Relaxed structures from a DFT study of an ordered monolayer of the thiol C2H6S (R-SH → RS* + ½ H2, R = ethyl) on bare Cu(100)

They can include metastable forms, forms that only their symmetry keeps from distorting, and reference structures, such as a clean host or a free molecule. Many lattices were held, and may come from another functional. Learned potentials proposed many of the starting structures, and made any amorphous part.

A slab (4 C, 24 Cu, 10 H and 2 S atoms), relaxed in rev-vdW-DF2 with the first 12 atoms held:
40
Lattice="5.035 0 0 0 7.5525 0 0 0 30" pbc="T T F"
Cu 1.259 1.259 1
Cu 3.776 1.259 1
Cu 1.259 3.776 1
Cu 3.776 3.776 1
Cu 1.259 6.294 1
Cu 3.776 6.294 1
Cu 0 0 2.78
Cu 2.518 0 2.78
Cu 0 2.518 2.78
Cu 2.518 2.518 2.78
Cu 0 5.035 2.78
Cu 2.518 5.035 2.78
Cu 1.248 1.272 4.64
Cu 3.779 1.283 4.601
Cu 1.261 3.75 4.605
Cu 3.769 3.763 4.639
Cu 1.265 6.301 4.617
Cu 3.781 6.286 4.621
Cu 2.557 5.074 6.432
Cu 5.011 5.078 6.415
Cu 0.035 7.513 6.425
Cu 2.486 7.51 6.421
Cu 2.508 2.501 6.521
Cu 5.026 2.536 6.545
S 3.733 1.112 7.949
S 1.218 3.947 7.961
H 3.699 4.583 9.332
H 1.177 0.682 9.357
H 4.763 5.978 9.586
C 3.25 1.165 9.749
H 2.188 6.825 9.735
C 0.722 4.056 9.757
C 4.546 4.955 9.932
C 2.006 0.328 9.991
H 3.089 2.229 9.985
H 0.522 3.022 10.079
H 4.115 0.801 10.325
H 1.6 4.432 10.306
H 4.245 4.997 10.994
H 1.7 0.385 11.052

A slab (4 C, 24 Cu, 10 H and 2 S atoms), relaxed in rev-vdW-DF2 with the first 12 atoms held:
40
Lattice="2.5175 7.5525 0 -5.035 0 0 0 0 30" pbc="T T F"
Cu -3.776 1.259 1
Cu -1.259 1.259 1
Cu -1.259 3.776 1
Cu 1.259 3.776 1
Cu -1.259 6.294 1
Cu 1.259 6.294 1
Cu -2.518 0 2.78
Cu 0 0 2.78
Cu -2.518 2.518 2.78
Cu 0 2.518 2.78
Cu -2.517 5.035 2.78
Cu 0 5.035 2.78
Cu -3.786 1.272 4.648
Cu -1.262 1.265 4.597
Cu -3.781 3.751 4.635
Cu -1.255 3.774 4.63
Cu 1.264 6.301 4.62
Cu -1.246 6.29 4.666
Cu -2.46 5.057 6.442
Cu -2.547 2.538 6.495
Cu -0.02 2.533 6.487
Cu -0.011 5.063 6.474
Cu -2.48 7.516 6.46
Cu -0.041 7.525 6.455
S -1.298 1.19 7.932
S 1.318 4.233 8.126
H -1.483 6.019 9.171
H 1.078 6.266 9.404
C 1.559 5.305 9.635
C -1.551 1.508 9.751
H -2.171 2.417 9.789
H 0.359 2.487 10.027
C -2.007 5.479 9.979
H -2.144 0.665 10.138
H -1.505 4.507 10.106
H -4.661 0.752 10.41
C -0.227 1.67 10.475
H 1.001 4.817 10.452
H -1.895 6.046 10.92
H -0.397 1.898 11.541

A slab (4 C, 24 Cu, 10 H and 2 S atoms), relaxed in rev-vdW-DF2 with the first 12 atoms held:
40
Lattice="2.5175 7.5525 0 -5.035 0 0 0 0 30" pbc="T T F"
Cu -3.776 1.259 1
Cu -1.259 1.259 1
Cu -1.259 3.776 1
Cu 1.259 3.776 1
Cu -1.259 6.294 1
Cu 1.259 6.294 1
Cu -2.518 0 2.78
Cu 0 0 2.78
Cu -2.518 2.518 2.78
Cu 0 2.518 2.78
Cu -2.517 5.035 2.78
Cu 0 5.035 2.78
Cu -1.272 1.26 4.619
Cu -1.233 6.299 4.632
Cu 1.272 6.29 4.578
Cu -3.788 1.267 4.671
Cu -1.267 3.788 4.652
Cu 1.248 3.76 4.656
Cu -4.983 0.032 6.427
Cu -2.457 5.023 6.442
Cu 0.024 5.011 6.45
Cu -2.518 0.011 6.466
Cu -2.628 2.53 6.507
Cu -0.051 2.535 6.519
S 1.383 6.332 7.936
S -1.377 2.16 8.332
H -1.43 4.519 8.897
H -4.176 0.58 9.337
C -1.343 3.593 9.486
H -1.09 6.462 9.551
H 0.804 3.67 9.651
C 1.79 6.698 9.726
C -1.825 7.201 9.9
H 1.05 7.452 10.029
H -2.234 3.501 10.127
C -0.069 3.571 10.313
H 1.609 5.763 10.274
H 0.03 2.625 10.869
H -0.064 4.398 11.044
H -1.632 7.401 10.97

A slab (4 C, 28 Cu, 10 H and 2 S atoms), relaxed in rev-vdW-DF2 with the first 14 atoms held:
44
Lattice="-7.5525 2.5175 0 -2.5175 -5.035 0 0 0 30" pbc="T T F"
Cu -3.776 -3.776 1
Cu -8.811 -1.259 1
Cu -6.294 -1.259 1
Cu -3.776 -1.259 1
Cu -1.259 -1.259 1
Cu -6.294 1.259 1
Cu -3.776 1.259 1
Cu -7.553 -2.517 2.78
Cu -5.035 -2.518 2.78
Cu -2.518 -2.518 2.78
Cu -7.553 0 2.78
Cu -5.035 0 2.78
Cu -2.518 0 2.78
Cu 0 0 2.78
Cu -6.288 -3.764 4.642
Cu -8.82 -1.252 4.598
Cu -6.289 -1.26 4.622
Cu -3.761 -1.278 4.612
Cu -3.775 -3.775 4.681
Cu -1.269 -1.249 4.664
Cu -6.305 1.252 4.659
Cu -7.504 -2.559 6.449
Cu -5.083 0.042 6.445
Cu -5.044 -2.526 6.471
Cu -2.502 -2.51 6.549
Cu -7.534 0.006 6.451
Cu -2.519 0.037 6.492
Cu -0.031 -0.037 6.489
S -8.727 -1.285 7.965
S -3.89 -1.106 8
H -7.028 -3.524 9.285
H -1.042 -1.144 9.34
H -7.006 0.608 9.522
H -5.303 -3.82 9.582
C -8.681 -0.759 9.754
C -4.041 -0.55 9.776
C -8.038 0.61 9.909
C -3.802 0.944 9.913
H -2.176 -3.293 10.095
H -5.056 -0.841 10.092
H -8.125 -1.543 10.292
H -3.313 -1.138 10.355
H -8.013 0.909 10.972
H -3.927 1.259 10.964

A slab (4 C, 28 Cu, 10 H and 2 S atoms), relaxed in rev-vdW-DF2 with the first 14 atoms held:
44
Lattice="-7.5525 2.5175 0 -2.5175 -5.035 0 0 0 30" pbc="T T F"
Cu -3.776 -3.776 1
Cu -8.811 -1.259 1
Cu -6.294 -1.259 1
Cu -3.776 -1.259 1
Cu -1.259 -1.259 1
Cu -6.294 1.259 1
Cu -3.776 1.259 1
Cu -7.553 -2.517 2.78
Cu -5.035 -2.518 2.78
Cu -2.518 -2.518 2.78
Cu -7.553 0 2.78
Cu -5.035 0 2.78
Cu -2.518 0 2.78
Cu 0 0 2.78
Cu -3.771 -3.781 4.587
Cu -6.302 -3.744 4.636
Cu -8.811 -1.264 4.647
Cu -6.303 -1.27 4.632
Cu -3.757 -1.26 4.64
Cu -1.252 -1.284 4.661
Cu -6.311 1.275 4.664
Cu -5.04 -2.46 6.448
Cu -5.031 0.007 6.375
Cu -2.481 -2.479 6.479
Cu -7.503 -0.007 6.529
Cu -2.584 -0.002 6.455
Cu -7.547 2.456 6.469
Cu -7.544 -2.576 6.559
S -3.777 -3.831 7.9
S -7.829 -1.239 8.404
H -5.424 -1.284 8.8
C -6.306 -1.14 9.449
H -1.718 -1.263 9.53
H -6.138 1.026 9.482
H -3.182 -0.251 9.645
C -3.836 -4.171 9.726
H -2.783 -4.28 10.028
C -2.152 -0.374 10.016
H -6.363 -1.993 10.148
H -4.251 -3.263 10.191
C -6.229 0.187 10.191
H -7.127 0.349 10.808
H -5.35 0.203 10.859
H -2.194 -0.557 11.104

A slab (4 C, 28 Cu, 10 H and 2 S atoms), relaxed in rev-vdW-DF2 with the first 14 atoms held:
44
Lattice="-7.5525 2.5175 0 -2.5175 -5.035 0 0 0 30" pbc="T T F"
Cu -3.776 -3.776 1
Cu -8.811 -1.259 1
Cu -6.294 -1.259 1
Cu -3.776 -1.259 1
Cu -1.259 -1.259 1
Cu -6.294 1.259 1
Cu -3.776 1.259 1
Cu -7.553 -2.517 2.78
Cu -5.035 -2.518 2.78
Cu -2.518 -2.518 2.78
Cu -7.553 0 2.78
Cu -5.035 0 2.78
Cu -2.518 0 2.78
Cu 0 0 2.78
Cu -3.778 -3.788 4.639
Cu -1.266 -1.265 4.634
Cu -3.78 -1.246 4.597
Cu -6.278 1.237 4.609
Cu -6.302 -3.765 4.67
Cu -6.302 -1.257 4.67
Cu -8.803 -1.244 4.652
Cu -2.56 -5.006 6.43
Cu -2.488 -2.569 6.468
Cu -7.543 -2.48 6.495
Cu -5.048 -2.538 6.458
Cu -7.574 -0.006 6.49
Cu -5.022 -0.01 6.536
Cu -2.493 0.027 6.453
S -3.749 -1.347 7.982
S -6.395 1.405 7.987
H -6.222 -2.468 9.264
H -4.913 -3.634 9.56
H -1.299 -1.129 9.621
H -9.416 -2.031 9.715
C -6.756 1.912 9.745
C -4.316 -1.551 9.75
C -5.335 -2.669 9.887
H -4.735 -0.572 10.034
H -3.412 -1.736 10.349
H -7.822 0.096 10.283
C -7.984 1.186 10.268
H -5.853 1.689 10.335
H -5.656 -2.767 10.94
H -0.669 -1.001 11.294

A slab (2 C, 16 Cu, 5 H and 1 S atoms), relaxed in rev-vdW-DF2 with the first 8 atoms held:
24
Lattice="5.035 0 0 0 5.035 0 0 0 30" pbc="T T F"
Cu 1.259 1.259 1
Cu 3.776 1.259 1
Cu 1.259 3.776 1
Cu 3.776 3.776 1
Cu 0 0 2.78
Cu 2.518 0 2.78
Cu 0 2.518 2.78
Cu 2.518 2.518 2.78
Cu 3.776 1.262 4.625
Cu 1.258 3.777 4.622
Cu 3.777 3.773 4.59
Cu 1.258 1.26 4.672
Cu 0.031 0.033 6.458
Cu 2.487 0.032 6.456
Cu 0.03 2.49 6.464
Cu 2.486 2.491 6.463
S 3.777 3.816 7.882
H 2.697 0.974 9.576
H 4.466 1.136 9.564
C 3.764 4.128 9.721
C 3.629 0.576 10.01
H 2.924 3.542 10.124
H 4.707 3.71 10.106
H 3.62 0.76 11.098

A slab (2 C, 16 Cu, 5 H and 1 S atoms), relaxed in rev-vdW-DF2 with the first 8 atoms held:
24
Lattice="2.5175 5.035 0 -5.035 0 0 0 0 30" pbc="T T F"
Cu -3.776 1.259 1
Cu -1.259 1.259 1
Cu -1.259 3.776 1
Cu 1.259 3.776 1
Cu -2.518 0 2.78
Cu 0 0 2.78
Cu -2.518 2.518 2.78
Cu 0 2.518 2.78
Cu -1.258 3.772 4.577
Cu 1.258 3.776 4.646
Cu -1.258 1.245 4.669
Cu -3.774 1.278 4.654
Cu -2.496 0.028 6.468
Cu -0.022 0.027 6.466
Cu -2.537 2.491 6.479
Cu 0.026 2.489 6.477
S -1.259 3.835 7.946
H -2.759 1.189 9.413
H 0.503 1.314 9.38
C -1.275 4.341 9.742
C -3.686 0.817 9.884
H -0.427 3.817 10.212
H -2.214 3.946 10.162
H -3.681 1.109 10.949

A slab (2 C, 16 Cu, 5 H and 1 S atoms), relaxed in rev-vdW-DF2 with the first 8 atoms held:
24
Lattice="5.035 0 0 0 5.035 0 0 0 30" pbc="T T F"
Cu 1.259 1.259 1
Cu 3.776 1.259 1
Cu 1.259 3.776 1
Cu 3.776 3.776 1
Cu 0 0 2.78
Cu 2.518 0 2.78
Cu 0 2.518 2.78
Cu 2.518 2.518 2.78
Cu 1.255 1.255 4.589
Cu 3.781 1.258 4.623
Cu 1.26 3.781 4.625
Cu 3.779 3.776 4.673
Cu 2.549 2.541 6.443
Cu 5.011 2.551 6.468
Cu 2.546 5.007 6.464
Cu 5.005 5.01 6.467
S 1.281 1.293 7.902
H 3.336 2.769 9.473
H 1.853 3.738 9.49
C 1.513 1.617 9.728
C 2.345 2.867 9.946
H 1.993 0.719 10.142
H 0.5 1.707 10.152
H 2.485 3.057 11.025
